Relaxed point defects in Cs3VO4 (Pnma)

Each is one defect in a periodic cell, named by the atoms that it adds and removes. Nearby atoms may have rearranged, and its site needn't be the most stable one. Unless it was free, the lattice is the bulk crystal's, which may come from another functional.

N in place of one O atom (Cs24NO31V8, charge -1), loosely relaxed in r2SCAN:
64
Lattice="0 9.0472 -6.7051 0 9.0472 6.7051 12.4238 0 0" pbc="T T T"
O 7.534 9.901 -5.867
Cs 10.703 9.196 -5.45
V 7.594 11.311 -4.875
Cs 4.301 9.174 -4.643
Cs 0.909 6.796 -4.289
N 1.29 9.927 -4.255
O 9.058 11.31 -3.957
O 6.258 11.308 -3.768
O 6.189 6.762 -2.925
O 3.374 6.756 -2.742
O 11.076 5.357 -2.475
O 11.062 8.189 -2.475
O 11.08 14.42 -2.498
Cs 11.55 11.309 -2.438
Cs 8.04 4.581 -2.052
Cs 8.047 8.968 -2.081
Cs 8.047 13.639 -2.067
V 4.843 6.772 -1.831
V 11.021 6.776 -1.494
V 11.033 15.828 -1.51
Cs 1.826 8.966 -1.3
Cs 1.822 13.626 -1.345
Cs 1.813 4.582 -1.231
Cs 5.294 2.254 -0.952
Cs 5.301 11.299 -0.981
O 4.907 8.198 -0.86
O 4.901 14.403 -0.866
O 4.924 5.365 -0.84
O 9.55 6.779 -0.581
O 9.561 15.822 -0.599
O 12.367 6.795 -0.401
O 12.378 15.805 -0.416
O 0.016 2.288 0.312
O 0.039 11.313 0.418
O 2.905 2.281 0.561
O 2.862 11.311 0.599
O 7.528 9.895 0.837
O 7.524 12.731 0.848
O 7.531 3.685 0.854
Cs 7.111 6.756 0.978
Cs 7.115 15.886 0.976
Cs 10.66 4.41 1.274
Cs 10.601 9.126 1.28
Cs 10.608 13.5 1.29
V 1.374 2.283 1.48
V 1.387 11.308 1.508
V 7.587 11.31 1.821
Cs 4.332 4.411 2.072
Cs 4.381 9.112 2.064
Cs 4.384 13.505 2.055
Cs 0.911 6.779 2.411
O 1.281 3.767 2.459
O 1.33 9.889 2.484
O 1.328 12.719 2.494
O 9.054 11.307 2.739
O 6.241 11.305 2.915
O 6.191 6.787 3.774
O 3.373 6.793 3.951
O 11.087 8.205 4.221
Cs 11.527 11.302 4.302
Cs 8.047 8.979 4.645
V 4.842 6.779 4.863
Cs 1.823 8.986 5.492
O 4.917 8.191 5.848

N in place of one O atom (Cs24NO31V8, charge +1, atomic moments summing to 1.3 μB), loosely relaxed in r2SCAN:
64
Lattice="0 9.0472 -6.7051 0 9.0472 6.7051 12.4238 0 0" pbc="T T T"
O 7.497 9.889 -5.828
Cs 10.438 9.033 -5.393
V 7.582 11.315 -4.859
Cs 4.568 9.06 -4.667
Cs 0.904 6.679 -4.35
N 1.381 9.889 -4.138
O 9.061 11.31 -3.961
O 6.244 11.315 -3.758
O 6.171 6.808 -2.962
O 3.357 6.817 -2.769
O 11.13 5.386 -2.533
O 11.163 8.225 -2.512
O 11.131 14.39 -2.487
Cs 11.409 11.34 -2.295
Cs 8.043 4.624 -2.094
Cs 8.028 8.98 -2.058
Cs 8.014 13.649 -2.074
V 4.832 6.791 -1.86
V 11.057 6.795 -1.544
V 11.052 15.825 -1.53
Cs 1.853 4.652 -1.363
Cs 1.841 13.679 -1.237
Cs 1.847 8.894 -1.12
Cs 5.332 2.266 -0.994
O 4.886 5.358 -0.902
O 4.905 8.191 -0.857
Cs 5.302 11.307 -0.944
O 4.904 14.422 -0.86
O 9.581 6.799 -0.644
O 9.577 15.832 -0.624
O 12.385 6.758 -0.428
O 12.387 15.854 -0.421
O 0.031 11.316 0.434
O 12.409 2.233 0.484
O 2.822 2.261 0.584
O 2.841 11.314 0.611
O 7.504 3.688 0.873
Cs 7.139 6.847 0.938
O 7.53 9.884 0.854
O 7.531 12.72 0.851
Cs 7.141 15.743 0.935
Cs 10.484 4.528 1.311
Cs 10.58 9.126 1.273
Cs 10.564 13.479 1.266
V 1.372 2.393 1.449
V 1.376 11.309 1.528
V 7.592 11.302 1.832
Cs 4.494 4.506 2.059
Cs 4.401 9.134 2.083
Cs 4.402 13.478 2.073
Cs 0.905 6.81 2.375
O 1.326 3.707 2.51
O 1.315 9.881 2.493
O 1.319 12.724 2.515
O 9.063 11.304 2.743
O 6.253 11.307 2.934
O 6.164 6.777 3.748
O 3.355 6.777 3.955
O 11.121 8.182 4.18
Cs 11.492 11.311 4.29
Cs 8.035 8.951 4.612
V 4.832 6.788 4.859
Cs 1.831 8.942 5.35
O 4.895 8.213 5.828
